Computed properties of MgK2SiSe4 (I-42m)

MgK2SiSe4 was derived from MgAg2SiSe4 (I-42m; itself a constructed crystal) by replacing Ag by K.

We optimised the atoms and lattice with plane-wave PBEsol in GPAW, keeping the symmetry. For comparison we relaxed it with the hybrid HSE06 (VASP) and the machine-learned potential PET-OMat-S.

Computing times, on virtual CPUs of a shared Intel Xeon server
Method | k-points | One run
PBEsol (GPAW) | 6×6×6 | 6.4 min on 2 CPUs
r2SCAN (VASP) | 6×6×6 | not given
mBEEF (VASP) | 6×6×6 | not given
CAM-B3LYP (VASP) | 3×3×3 | not given
HSE06 (VASP) | 3×3×3 | not given
PET-OMat-S | n/a | under 1 s on 1 CPU
One run is the wall time to compute the 8-atom cell from scratch, at fixed geometry with those k-points, plus any analysis of its bands, orbitals and charges, which differs between methods. Semilocal runs correct the energies, forces and stresses of CAM-B3LYP (VASP) and HSE06 (VASP) for a coarse k-mesh, and a single run's time leaves them out.

The cell's proportions changed by 29% as it relaxed. A machine-learned potential finds that this structure, once disturbed, distorts and gains at least 76 meV per atom. The HSE06 k-mesh is coarse, which can put its gap about 0.1 eV off.

Method | Band gap (eV) | Formation energy (eV/atom) | Volume per atom (Å³) | Harmonic-mean electron mass (m_e)
PBEsol | 1.14 | −0.866 | 30.97 | 0.270
HSE06 | 2.10 | −1.008 | 31.56 | 0.288
PET-OMat-S | n/a | −0.896 | 32.37 | n/a

In PBEsol the gap is indirect; the valence edge is mainly Se p; the conduction edge is mainly Se s and Si s. CAM-B3LYP typically makes a semiconductor's gap 2.5 eV too wide. The hybrid CAM-B3LYP in the program VASP disagrees on the band gap, giving 4.69 eV.

At 0 K, PBEsol finds it unstable against strain.

The crystal is tetragonal (I-42m). Its primitive cell in JSON:
{"lattice_angstrom": [[-2.8662, 2.8662, 7.5397], [2.8662, -2.8662, 7.5397], [2.8662, 2.8662, -7.5397]], "species": ["Mg", "Si", "Se", "Se", "Se", "Se", "K", "K"], "fractional": [[0.0, 0.0, 0.0], [0.5, 0.5, 0.0], [0.1834, 0.6324, 0.0], [0.3676, 0.3676, 0.5509], [0.6324, 0.1834, 0.0], [0.8166, 0.8166, 0.4491], [0.25, 0.75, 0.5], [0.75, 0.25, 0.5]]}